Relaxed crystal structures

MnTiN2 (P2/c), relaxed in r2SCAN:
{"group": "P2/c", "cell": {"a": 5.322, "b": 3.028, "c": 5.267, "beta": 109.12}, "sites": [["Mn", "2e", 0, 0.2154, 0.25], ["Ti", "2f", 0.5, 0.7145, 0.25], ["N", "4g", 0.2731, 0.2657, 0.0066]]}

MnTiN2 (P4/nmm), relaxed in r2SCAN:
{"group": "P4/nmm", "origin": 2, "cell": {"a": 2.946, "c": 8.794}, "sites": [["Mn", "2c", 0.25, 0.25, 0.1244], ["Ti", "2c", 0.25, 0.25, 0.6245], ["N", "2c", 0.25, 0.25, 0.3796], ["N", "2c", 0.25, 0.25, 0.8679]]}

MnTiN2 (P4/mmm), relaxed in r2SCAN:
{"group": "P4/mmm", "cell": {"a": 2.97, "c": 12.821}, "sites": [["Mn", "1a", 0, 0, 0], ["Mn", "2h", 0.5, 0.5, 0.1649], ["Ti", "2g", 0, 0, 0.3335], ["Ti", "1d", 0.5, 0.5, 0.5], ["N", "1c", 0.5, 0.5, 0], ["N", "2g", 0, 0, 0.1698], ["N", "2h", 0.5, 0.5, 0.3336], ["N", "1b", 0, 0, 0.5]]}

FeTiN2 (P4/nmm), relaxed in r2SCAN:
{"group": "P4/nmm", "origin": 2, "cell": {"a": 2.979, "c": 8.535}, "sites": [["Fe", "2c", 0.25, 0.25, 0.1131], ["Ti", "2c", 0.25, 0.25, 0.6404], ["N", "2c", 0.25, 0.25, 0.3794], ["N", "2c", 0.25, 0.25, 0.8688]]}

MnTiN2 (P4/mmm), relaxed in r2SCAN:
{"group": "P4/mmm", "cell": {"a": 2.989, "c": 4.2}, "sites": [["Mn", "1a", 0, 0, 0], ["Ti", "1d", 0.5, 0.5, 0.5], ["N", "1b", 0, 0, 0.5], ["N", "1c", 0.5, 0.5, 0]]}
